Relaxed structures from a DFT study of these cases:
- MoOCl4 adsorbed on a full inhibitor layer of butylphosphonic acid (bound by BuPO3H2 → PC4H10O3* + ½ H2; 5.9 per nm²) on bare Mo(110)
- the reaction [C4H9O3P]H* + MoOCl4 → [C4H9O3P]MoOCl3* + HCl at a full inhibitor layer of butylphosphonic acid (bound by BuPO3H2 → PC4H10O3* + ½ H2; 5.9 per nm²) on bare Mo(110)
- the reaction MoOCl4 → MoOCl3* + Cl* at a full inhibitor layer of butylphosphonic acid (bound by BuPO3H2 → PC4H10O3* + ½ H2; 5.9 per nm²) on bare Mo(110)
- the reaction MoOCl4 → MoCl4* + O* at a full inhibitor layer of butylphosphonic acid (bound by BuPO3H2 → PC4H10O3* + ½ H2; 5.9 per nm²) on bare Mo(110)
- MoOCl4 adsorbed on a full inhibitor layer of butylphosphonic acid (bound by BuPO3H2 → PC4H10O3* + ½ H2; 5.9 per nm²), less one molecule per cell, on bare Mo(110)
- the reaction MoOCl4 → MoOCl3* + Cl* at a full inhibitor layer of butylphosphonic acid (bound by BuPO3H2 → PC4H10O3* + ½ H2; 5.9 per nm²), less one molecule per cell, on bare Mo(110)
- the reaction [C4H9O3P]H* + MoOCl4 → [C4H9O3P]MoOCl3* + HCl at a full inhibitor layer of butylphosphonic acid (bound by BuPO3H2 → PC4H10O3* + ½ H2; 5.9 per nm²), less one molecule per cell, on bare Mo(110)

They can include metastable forms and reference structures, such as a clean host or a free molecule. Learned potentials proposed many of the starting structures, and made any amorphous part.

A slab (C32Cl4H80Mo89O25P8), relaxed in r2SCAN+rVV10 with the first 44 atoms held:
238
Lattice="12.9631 0 0 -6.1003 11.8623 0 0 0 32.5" pbc="T T F"
Mo 6.482 0 6
Mo 9.15 0.539 6
Mo 11.819 1.078 6
Mo 1.525 1.618 6
Mo 4.194 2.157 6
Mo 6.863 2.696 6
Mo 9.532 3.235 6
Mo -0.762 3.774 6
Mo 1.906 4.314 6
Mo 4.575 4.853 6
Mo 7.244 5.392 6
Mo -3.05 5.931 6
Mo -0.381 6.47 6
Mo 2.288 7.01 6
Mo 4.957 7.549 6
Mo 7.625 8.088 6
Mo -2.669 8.627 6
Mo 0 9.166 6
Mo 2.669 9.706 6
Mo 5.338 10.245 6
Mo -4.957 10.784 6
Mo -2.288 11.323 6
Mo 0 0 8.223
Mo 2.669 0.539 8.223
Mo 5.338 1.078 8.223
Mo 8.007 1.618 8.223
Mo 10.676 2.157 8.223
Mo 0.381 2.696 8.223
Mo 3.05 3.235 8.223
Mo 5.719 3.774 8.223
Mo 8.388 4.314 8.223
Mo -1.906 4.853 8.223
Mo 0.763 5.392 8.223
Mo 3.431 5.931 8.223
Mo 6.1 6.47 8.223
Mo 8.769 7.01 8.223
Mo -1.525 7.549 8.223
Mo 1.144 8.088 8.223
Mo 3.813 8.627 8.223
Mo 6.482 9.166 8.223
Mo -3.813 9.706 8.223
Mo -1.144 10.245 8.223
Mo 1.525 10.784 8.223
Mo 4.194 11.323 8.223
Mo -0.76 3.767 10.449
Mo 4.567 4.865 10.421
Mo 7.243 5.378 10.435
Mo 2.286 7.01 10.435
Mo 4.952 7.551 10.445
Mo 7.633 8.093 10.431
Mo -2.665 8.62 10.441
Mo 5.348 10.246 10.442
Mo -2.285 11.327 10.441
Mo 6.492 0.011 10.494
Mo 9.154 0.531 10.504
Mo 11.816 1.079 10.465
Mo 1.525 1.612 10.453
Mo 4.198 2.15 10.453
Mo 6.88 2.701 10.486
Mo 9.523 3.227 10.487
Mo 1.896 4.314 10.464
Mo 9.918 5.914 10.459
Mo -0.393 6.474 10.451
Mo -0.002 9.165 10.475
Mo 2.667 9.721 10.467
Mo -4.954 10.795 10.455
Mo 5.721 3.825 12.511
Mo 8.788 6.982 12.488
Mo -1.146 10.281 12.548
Mo 2.728 0.604 12.597
Mo 5.258 1.122 12.639
Mo 0.425 2.66 12.634
Mo 2.992 3.309 12.579
Mo -1.904 4.878 12.585
Mo 0.729 5.435 12.615
Mo 3.48 5.918 12.587
Mo 6.022 6.458 12.572
Mo 1.145 8.087 12.565
Mo 3.804 8.612 12.598
Mo 6.562 9.103 12.56
Mo -3.869 9.709 12.614
Mo 4.266 11.287 12.64
Mo 6.871 11.791 12.642
Mo 8.077 1.564 12.69
Mo 10.743 2.188 12.675
Mo 8.371 4.313 12.734
Mo -1.586 7.552 12.741
Mo 1.461 10.787 12.757
O 5.536 2.594 14.375
O 6.401 7.814 14.384
O -1.367 8.978 14.393
O 8.035 2.971 14.532
O 3.274 4.832 14.508
O 8.476 5.864 14.457
O 1.127 9.171 14.54
O 7.899 0.091 14.595
O -1.997 6.115 14.575
O 4.223 11.334 14.738
O 0.578 2.44 14.812
O 11.009 2.384 14.844
O 0.841 5.426 14.808
O 3.999 8.441 14.803
O -3.87 9.945 14.778
O 2.484 0.622 14.9
O -5.895 11.517 14.907
H 1.857 1.412 14.956
H 7.04 5.169 15.245
H -0.447 11.364 15.164
P 6.693 3.047 15.289
P -0.186 9.272 15.335
P 9.665 6.225 15.391
H 3.019 7.478 15.399
P 5.382 8.279 15.449
H -3.594 8.45 15.424
P -4.482 11.198 15.383
P 2.218 5.381 15.488
H 6.027 10.391 15.509
H -0.203 4.73 15.606
P 3.003 11.738 15.553
H 9.903 1.824 15.729
P -0.685 2.635 15.667
O 6.472 4.537 15.75
O -0.415 10.725 15.915
O 2.561 6.807 16.004
O -3.519 7.643 16.004
O 5.862 9.606 16.1
O -0.7 4.089 16.219
O 9.358 1.213 16.319
H -0.462 7.227 16.385
H 6.698 1.066 16.518
H 9.536 4.156 16.487
H 5.019 6.208 16.538
H 2.402 9.646 16.499
C 6.596 2.116 16.792
H 4.442 2.327 16.793
H 1.867 3.441 16.82
C 9.671 5.183 16.844
C 5.415 7.177 16.847
C -0.188 8.217 16.768
H 11.997 0.623 16.875
C 2.777 10.585 16.905
C 2.241 4.448 17.016
H 6.484 7.032 17.044
H 0.849 8.127 17.101
C -4.174 11.174 17.148
C -0.656 1.633 17.151
H -2.272 5.223 17.228
H 3.816 10.388 17.198
H -3.115 10.889 17.202
H 3.302 4.345 17.265
H 0.397 1.577 17.447
H 7.448 2.367 17.426
H 1.895 0.35 17.487
C 5.267 2.343 17.515
H -2.125 8.752 17.589
H 7.66 5.364 17.655
H 8.008 9.252 17.757
H 0.457 5.314 17.88
H 3.669 7.892 17.904
C -1.094 8.637 17.932
H 0.942 11.2 17.877
H 10.464 2.334 18.041
H 5.268 3.335 17.982
C 8.693 5.516 17.977
H 6.901 10.584 18.012
H 4.958 0.299 18.068
C 4.723 7.692 18.11
C -5.01 10.299 18.079
C 1.994 11.06 18.129
C 1.489 5.115 18.175
C 11.497 2.154 18.339
H 8.795 6.57 18.255
H -0.771 9.608 18.32
H 1.95 6.086 18.387
H 5.177 8.641 18.414
H 8.474 0.172 18.454
C 5.028 1.272 18.568
H -1.295 6.615 18.62
H 2.91 1.728 18.72
H -1.059 3.114 18.67
H 8.923 3.583 18.886
H 4.424 5.726 18.94
C -1.034 7.593 19.042
H 1.769 9.083 18.953
H 11.118 0.197 19.136
H 5.884 1.215 19.248
H 1.149 3.251 19.204
C 8.976 4.634 19.191
C 4.839 6.693 19.255
C 2.108 10.072 19.286
C 3.774 1.55 19.368
C 1.5 4.264 19.439
H 0.003 7.499 19.383
C 11.52 1.155 19.491
H 10.012 4.797 19.515
H 5.899 6.514 19.462
C -4.544 10.433 19.522
H 3.165 9.949 19.55
H -3.486 10.159 19.597
H -0.404 0.965 19.786
H 2.527 4.148 19.794
H -4.6 11.48 19.833
H -2.988 7.917 19.925
H 3.528 0.712 20.02
H 3.899 2.446 19.978
H 6.999 4.608 20.091
C -1.937 7.894 20.226
H 7.602 8.53 20.184
H -0.397 4.94 20.255
H 3.071 7.315 20.347
H 0.252 10.631 20.281
C 8.027 4.866 20.356
H 9.676 1.784 20.454
C 4.14 7.165 20.521
C 7.589 9.587 20.473
H 6.545 9.916 20.472
C 1.315 10.51 20.507
C 0.651 4.843 20.559
C 10.731 1.634 20.701
H 8.042 5.91 20.68
H -1.7 8.86 20.676
H 1.005 5.834 20.853
H 4.556 8.115 20.866
H 1.669 11.471 20.887
H -1.83 7.134 21.001
H 11.127 2.581 21.074
H 8.301 4.25 21.213
H 4.247 6.438 21.326
H 1.396 9.786 21.319
H 0.697 4.203 21.441
H 10.784 0.914 21.518
H 7.963 9.667 21.494
Cl 1.517 1.463 22.118
Cl 5.985 1.713 22.179
Cl -2.22 11.154 22.28
Cl 3.635 3.866 22.37
Mo 3.748 1.57 22.839
O 3.726 1.536 24.484

A slab (C32Cl4H80Mo89O25P8), relaxed in r2SCAN+rVV10 with the first 44 atoms held:
238
Lattice="12.9631 0 0 -6.1003 11.8623 0 0 0 32.5" pbc="T T F"
Mo 6.482 0 6
Mo 9.15 0.539 6
Mo 11.819 1.078 6
Mo 1.525 1.618 6
Mo 4.194 2.157 6
Mo 6.863 2.696 6
Mo 9.532 3.235 6
Mo -0.762 3.774 6
Mo 1.906 4.314 6
Mo 4.575 4.853 6
Mo 7.244 5.392 6
Mo -3.05 5.931 6
Mo -0.381 6.47 6
Mo 2.288 7.01 6
Mo 4.957 7.549 6
Mo 7.625 8.088 6
Mo -2.669 8.627 6
Mo 0 9.166 6
Mo 2.669 9.706 6
Mo 5.338 10.245 6
Mo -4.957 10.784 6
Mo -2.288 11.323 6
Mo 0 0 8.223
Mo 2.669 0.539 8.223
Mo 5.338 1.078 8.223
Mo 8.007 1.618 8.223
Mo 10.676 2.157 8.223
Mo 0.381 2.696 8.223
Mo 3.05 3.235 8.223
Mo 5.719 3.774 8.223
Mo 8.388 4.314 8.223
Mo -1.906 4.853 8.223
Mo 0.763 5.392 8.223
Mo 3.431 5.931 8.223
Mo 6.1 6.47 8.223
Mo 8.769 7.01 8.223
Mo -1.525 7.549 8.223
Mo 1.144 8.088 8.223
Mo 3.813 8.627 8.223
Mo 6.482 9.166 8.223
Mo -3.813 9.706 8.223
Mo -1.144 10.245 8.223
Mo 1.525 10.784 8.223
Mo 4.194 11.323 8.223
Mo 4.196 2.157 10.446
Mo 4.577 4.86 10.422
Mo 7.247 5.367 10.446
Mo 2.286 7.003 10.435
Mo 7.63 8.095 10.425
Mo -2.665 8.621 10.43
Mo 5.349 10.252 10.446
Mo -4.953 10.798 10.448
Mo -2.282 11.333 10.436
Mo 6.494 0.006 10.487
Mo 9.159 0.528 10.495
Mo 11.816 1.087 10.463
Mo 1.521 1.615 10.452
Mo 6.877 2.682 10.49
Mo 9.519 3.221 10.49
Mo -0.763 3.768 10.457
Mo 1.894 4.318 10.456
Mo 9.917 5.915 10.467
Mo -0.392 6.47 10.457
Mo 4.951 7.549 10.452
Mo -0.002 9.158 10.47
Mo 2.666 9.719 10.466
Mo 3.025 3.289 12.549
Mo 5.682 3.841 12.516
Mo 8.789 6.996 12.482
Mo -1.152 10.258 12.524
Mo 2.732 0.592 12.582
Mo 0.427 2.666 12.635
Mo -1.91 4.878 12.587
Mo 0.745 5.427 12.63
Mo 3.46 5.912 12.593
Mo 6.034 6.495 12.558
Mo 1.136 8.091 12.567
Mo 3.802 8.609 12.592
Mo 6.56 9.125 12.555
Mo -3.869 9.708 12.608
Mo 4.271 11.296 12.629
Mo 5.269 1.077 12.693
Mo 8.045 1.583 12.686
Mo 10.723 2.187 12.686
Mo 8.36 4.313 12.737
Mo 6.869 11.806 12.655
Mo -1.585 7.554 12.759
Mo 1.476 10.764 12.75
O 8.474 5.829 14.389
O 6.415 7.819 14.362
O -1.389 9.05 14.392
O 7.773 2.877 14.523
O 1.104 9.218 14.531
O 7.96 0.033 14.578
O -2.007 6.139 14.566
O 3.336 4.997 14.681
O 5.608 1.466 14.821
O 0.581 2.491 14.81
O 0.867 5.476 14.82
O 3.998 8.394 14.8
O -3.932 9.942 14.764
O 4.285 11.331 14.789
O -5.884 11.622 14.831
O 2.543 0.598 14.877
H 1.969 1.412 14.944
O 11.001 2.393 14.855
O 5.671 4.012 14.882
H 4.703 4.219 15.047
P 6.441 2.658 15.271
P 9.623 6.218 15.346
P -0.207 9.353 15.332
P -4.516 11.221 15.347
P 5.396 8.27 15.425
H -3.666 8.445 15.39
H -0.33 11.573 15.372
H 2.989 7.577 15.477
H 5.397 10.414 15.502
H -0.223 4.768 15.6
P 2.19 5.511 15.588
P 3.027 11.726 15.569
H 9.891 1.83 15.736
P -0.683 2.668 15.661
O -3.594 7.631 15.959
O 5.814 9.65 16.007
O -0.398 10.78 15.953
O 2.469 6.952 16.093
O -0.718 4.128 16.205
O 9.33 1.219 16.316
H -0.491 7.29 16.36
H 9.515 4.154 16.459
H 5.091 6.203 16.527
H 2.438 9.634 16.491
C 9.639 5.186 16.805
C 5.49 7.176 16.828
C -0.242 8.282 16.755
H 12.049 0.661 16.884
H 1.816 3.561 16.88
C 2.81 10.568 16.912
C 6.717 2.613 17.033
H 6.564 7.038 16.994
H 3.904 2.024 17.058
C 2.165 4.572 17.102
H 0.782 8.207 17.126
C -4.224 11.21 17.112
C -0.65 1.685 17.157
H 7.623 3.196 17.202
H -2.304 5.242 17.188
H 3.845 10.367 17.214
H -3.168 10.915 17.167
H 6.977 1.58 17.277
H 1.859 0.389 17.448
H 3.216 4.481 17.396
H 0.397 1.671 17.478
H -2.214 8.769 17.523
H 5.262 4.108 17.575
H 7.632 5.332 17.64
H 7.952 9.294 17.728
H 5.188 0.157 17.91
C 5.575 3.115 17.919
H 0.348 5.403 17.926
C 8.666 5.534 17.937
H 3.766 7.935 17.887
C -1.188 8.685 17.892
H 0.968 11.125 17.904
C 4.378 2.174 18.039
H 10.423 2.328 18.002
C -5.064 10.343 18.044
H 6.848 10.63 17.974
C 4.815 7.714 18.092
C 2.022 10.996 18.149
C 1.372 5.204 18.248
H 8.727 6.605 18.156
C 11.457 2.192 18.321
H -0.903 9.667 18.28
H 5.292 8.66 18.37
H 8.489 0.098 18.516
H 1.818 6.172 18.501
C 4.752 0.828 18.65
H -1.142 3.17 18.645
H -1.36 6.666 18.596
H 3.641 2.659 18.683
H 1.914 8.962 18.835
H 5.983 3.266 18.923
H 8.92 3.669 18.993
H 4.431 5.793 18.996
C -1.128 7.653 19.014
H 11.155 0.228 19.138
H 3.88 0.331 19.077
H 1.006 3.307 19.194
C 9.014 4.741 19.197
C 2.172 9.947 19.248
C 4.908 6.744 19.262
H 10.075 4.907 19.422
H -0.097 7.587 19.379
H 5.48 0.953 19.457
C 11.492 1.213 19.49
C 1.362 4.306 19.476
H 5.96 6.51 19.452
H 3.228 9.88 19.531
C -4.588 10.49 19.482
H -3.541 10.183 19.558
H -0.434 1.082 19.822
H 2.384 4.163 19.836
H -3.105 7.955 19.846
H -4.604 11.546 19.768
C -2.063 7.944 20.175
H 7.5 8.63 20.192
H 0.26 10.288 20.212
H 7.124 4.835 20.274
H -0.537 4.967 20.307
H 9.577 1.743 20.375
C 8.173 5.099 20.412
H 3.194 7.455 20.387
C 4.266 7.294 20.527
C 7.525 9.692 20.457
H 6.493 10.055 20.459
C 1.319 10.229 20.47
C 0.508 4.851 20.61
H 8.233 6.168 20.633
H -1.846 8.911 20.632
C 10.629 1.665 20.66
H 4.711 8.252 20.808
H 0.868 5.831 20.937
H 1.582 11.181 20.934
H 10.949 2.644 21.025
H -1.969 7.183 20.952
H 1.431 9.449 21.226
Cl 4.548 3.91 21.269
H 8.516 4.555 21.294
H 4.392 6.604 21.361
H 10.693 0.966 21.494
Cl 2.285 1.666 21.481
H 0.542 4.182 21.47
H 7.91 9.776 21.474
Cl 6.783 1.739 21.829
Cl -1.6 11.328 22.16
Mo 4.485 1.794 22.302
O 4.354 2.128 23.909

A slab (C32H80Mo88O24P8), relaxed in r2SCAN+rVV10 with the first 44 atoms held:
232
Lattice="12.9631 0 0 -6.1003 11.8623 0 0 0 30" pbc="T T F"
Mo 6.482 0 6
Mo 9.15 0.539 6
Mo 11.819 1.078 6
Mo 1.525 1.618 6
Mo 4.194 2.157 6
Mo 6.863 2.696 6
Mo 9.532 3.235 6
Mo -0.762 3.774 6
Mo 1.906 4.314 6
Mo 4.575 4.853 6
Mo 7.244 5.392 6
Mo -3.05 5.931 6
Mo -0.381 6.47 6
Mo 2.288 7.01 6
Mo 4.957 7.549 6
Mo 7.625 8.088 6
Mo -2.669 8.627 6
Mo 0 9.166 6
Mo 2.669 9.706 6
Mo 5.338 10.245 6
Mo -4.957 10.784 6
Mo -2.288 11.323 6
Mo 0 0 8.223
Mo 2.669 0.539 8.223
Mo 5.338 1.078 8.223
Mo 8.007 1.618 8.223
Mo 10.676 2.157 8.223
Mo 0.381 2.696 8.223
Mo 3.05 3.235 8.223
Mo 5.719 3.774 8.223
Mo 8.388 4.314 8.223
Mo -1.906 4.853 8.223
Mo 0.763 5.392 8.223
Mo 3.431 5.931 8.223
Mo 6.1 6.47 8.223
Mo 8.769 7.01 8.223
Mo -1.525 7.549 8.223
Mo 1.144 8.088 8.223
Mo 3.813 8.627 8.223
Mo 6.482 9.166 8.223
Mo -3.813 9.706 8.223
Mo -1.144 10.245 8.223
Mo 1.525 10.784 8.223
Mo 4.194 11.323 8.223
Mo 4.194 2.157 10.446
Mo 4.578 4.859 10.423
Mo 7.248 5.368 10.443
Mo 2.287 7.003 10.437
Mo 7.629 8.096 10.425
Mo -2.665 8.621 10.434
Mo 5.346 10.253 10.45
Mo -2.282 11.331 10.442
Mo 6.491 0.002 10.485
Mo 9.157 0.529 10.493
Mo 11.815 1.085 10.468
Mo 1.52 1.613 10.453
Mo 6.877 2.682 10.488
Mo 9.525 3.222 10.486
Mo -0.762 3.768 10.457
Mo 1.894 4.318 10.457
Mo 9.918 5.916 10.467
Mo -0.389 6.472 10.46
Mo 4.95 7.549 10.452
Mo -0.001 9.159 10.475
Mo 2.666 9.72 10.469
Mo -4.954 10.796 10.451
Mo 3.025 3.285 12.548
Mo 5.691 3.836 12.514
Mo 8.786 6.994 12.481
Mo -1.149 10.255 12.533
Mo 2.73 0.589 12.58
Mo 8.027 1.606 12.649
Mo 0.423 2.664 12.63
Mo -1.906 4.879 12.584
Mo 0.746 5.428 12.626
Mo 3.461 5.91 12.59
Mo 6.035 6.494 12.553
Mo 1.14 8.096 12.572
Mo 3.8 8.608 12.592
Mo 6.555 9.125 12.555
Mo -3.867 9.706 12.607
Mo 4.263 11.297 12.636
Mo 5.275 1.077 12.693
Mo 10.719 2.186 12.68
Mo 8.36 4.317 12.729
Mo 6.869 11.804 12.653
Mo -1.584 7.554 12.757
Mo 1.482 10.778 12.755
O 8.468 5.829 14.41
O 6.417 7.819 14.38
O -1.393 9.039 14.42
O 7.798 2.831 14.568
O -2 6.136 14.599
O 1.111 9.169 14.581
O 3.334 4.953 14.697
O 1.846 11.823 14.662
O 0.576 2.483 14.831
O 3.982 8.369 14.836
O -3.925 9.932 14.788
O 4.296 11.3 14.821
O 2.54 0.599 14.9
H 1.95 1.405 14.928
O 5.598 1.44 14.855
O 10.982 2.392 14.888
O 5.692 3.994 14.922
O 0.858 5.46 14.857
O -5.891 11.609 14.87
H 4.711 4.172 15.032
P 6.452 2.625 15.271
P 9.622 6.222 15.346
P -0.206 9.322 15.349
P -4.513 11.216 15.343
P 5.389 8.255 15.43
H -3.673 8.443 15.409
H -0.314 11.529 15.418
H 3.001 7.537 15.51
H 5.388 10.393 15.532
H -0.219 4.753 15.633
P 2.192 5.473 15.59
P 3.037 11.678 15.602
P -0.691 2.658 15.665
H 9.888 1.788 15.769
O -3.598 7.629 15.985
O -0.394 10.741 16.007
O 2.495 6.897 16.136
O 5.793 9.625 16.051
O -0.708 4.109 16.248
O 9.353 1.168 16.366
H -0.506 7.248 16.363
H 9.498 4.152 16.45
H 5.111 6.164 16.49
H 2.459 9.589 16.556
C 9.638 5.179 16.807
C 5.5 7.133 16.818
C -0.244 8.233 16.769
H 12.032 0.64 16.864
H 1.822 3.498 16.86
C 6.723 2.578 17.045
H 6.575 7.003 16.975
C 2.847 10.523 16.966
H 4.006 1.82 17.052
C 2.187 4.5 17.098
H 0.785 8.144 17.125
C -4.208 11.197 17.119
C -0.651 1.654 17.156
H 7.61 3.189 17.219
H -2.302 5.217 17.18
H -3.155 10.893 17.171
H 7.016 1.553 17.284
H 3.247 4.397 17.35
H 3.878 10.317 17.272
H 1.874 0.374 17.461
H 0.397 1.62 17.467
H 5.213 4.017 17.544
H -2.203 8.707 17.561
H 7.641 5.318 17.659
H 7.953 9.281 17.7
C 5.562 3.05 17.919
C 8.678 5.523 17.946
H 3.777 7.871 17.895
C -1.173 8.626 17.919
H 6.852 10.615 17.949
H 1.001 11.111 17.903
C 4.398 2.068 18.045
H 10.449 2.374 17.983
H 0.387 5.238 18.021
C -5.062 10.326 18.03
C 4.821 7.624 18.097
H 5.384 0.137 18.163
H 8.734 6.595 18.165
C 2.049 10.991 18.178
C 11.461 2.152 18.322
C 1.439 5.11 18.281
H -0.888 9.61 18.306
H 5.309 8.548 18.426
H 8.513 0.109 18.506
H 1.84 6.109 18.485
H 3.59 2.565 18.587
H -1.341 6.608 18.626
H -1.088 3.089 18.71
C 4.78 0.793 18.786
H 5.955 3.249 18.923
H 4.399 5.669 18.879
H 11.008 0.173 19.012
H 8.965 3.658 18.982
C -1.1 7.594 19.039
H 1.842 9.01 18.991
H 3.895 0.229 19.083
C 9.038 4.729 19.2
C 4.885 6.592 19.214
H 1.228 3.231 19.312
C 2.159 10.003 19.335
C 11.387 1.112 19.434
H 10.095 4.909 19.432
H 5.931 6.335 19.402
H -0.064 7.524 19.392
C 1.541 4.258 19.542
C -4.618 10.43 19.483
H 3.212 9.898 19.62
H -3.572 10.118 19.568
H 5.347 1.022 19.693
H 12.4 0.895 19.797
H -4.647 11.481 19.796
H 2.59 4.194 19.857
H -3.066 7.903 19.895
H 7.458 8.547 20.088
C -2.021 7.887 20.212
H 9.47 1.691 20.264
H 7.144 4.781 20.264
H 3.173 7.299 20.341
H 0.271 10.481 20.287
H -0.358 4.856 20.399
C 8.19 5.055 20.42
C 7.472 9.594 20.407
H 6.439 9.952 20.39
C 4.229 7.069 20.502
C 1.331 10.414 20.544
C 10.502 1.545 20.594
C 0.697 4.808 20.684
H 8.223 6.122 20.653
H -1.795 8.858 20.662
H 4.71 7.977 20.875
H 1.642 11.393 20.916
H 10.847 2.491 21.02
H 1.01 5.82 20.95
H -1.923 7.128 20.993
H 8.544 4.512 21.299
H 4.291 6.312 21.287
H 10.493 0.801 21.394
H 7.822 9.624 21.44
H 1.432 9.697 21.362
H 0.775 4.187 21.578
